Relaxed crystal structures

NpNiBN (P4/nmm), relaxed in r2SCAN:
{"group": "P4/nmm", "origin": 2, "cell": {"a": 3.509, "c": 7.515}, "sites": [["Np", "2c", 0.25, 0.25, 0.3256], ["Ni", "2a", 0.75, 0.25, 0], ["B", "2c", 0.25, 0.25, 0.841], ["N", "2c", 0.25, 0.25, 0.6418]]}

Ni2Np3B2N3 (I4/mmm), relaxed in r2SCAN:
{"group": "I4/mmm", "cell": {"a": 3.507, "c": 20.12}, "sites": [["Np", "2a", 0, 0, 0], ["Np", "4e", 0, 0, 0.372], ["Ni", "4d", 0, 0.5, 0.25], ["B", "4e", 0, 0, 0.1907], ["N", "4e", 0, 0, 0.1165], ["N", "2b", 0, 0, 0.5]]}

NpNi2BN (Cmcm), relaxed in r2SCAN:
{"group": "Cmcm", "cell": {"a": 3.511, "b": 18.367, "c": 3.514}, "sites": [["Np", "4c", 0, 0.3218, 0.25], ["Ni", "4c", 0, 0.5491, 0.25], ["Ni", "4c", 0, 0.9516, 0.25], ["B", "4c", 0, 0.1099, 0.25], ["N", "4c", 0, 0.1914, 0.25]]}

NpNi5 (P6/mmm), relaxed in r2SCAN:
{"group": "P6/mmm", "cell": {"a": 4.846, "c": 3.914}, "sites": [["Np", "1a", 0, 0, 0], ["Ni", "2c", "1/3", "2/3", 0], ["Ni", "3g", 0.5, 0, 0.5]]}

NiBN (P-3m1), relaxed in r2SCAN:
{"group": "P-3m1", "cell": {"a": 2.531, "c": 9.434}, "sites": [["Ni", "2d", "1/3", "2/3", 0.1035], ["N", "2d", "1/3", "2/3", 0.326], ["B", "2c", 0, 0, 0.315]]}

Np2NiB2N2 (P-4m2), relaxed in r2SCAN:
{"group": "P-4m2", "cell": {"a": 3.699, "c": 6.687}, "sites": [["Ni", "1a", 0, 0, 0], ["B", "2g", 0, 0.5, 0.1243], ["N", "2g", 0, 0.5, 0.3374], ["Np", "2g", 0, 0.5, 0.6926]]}
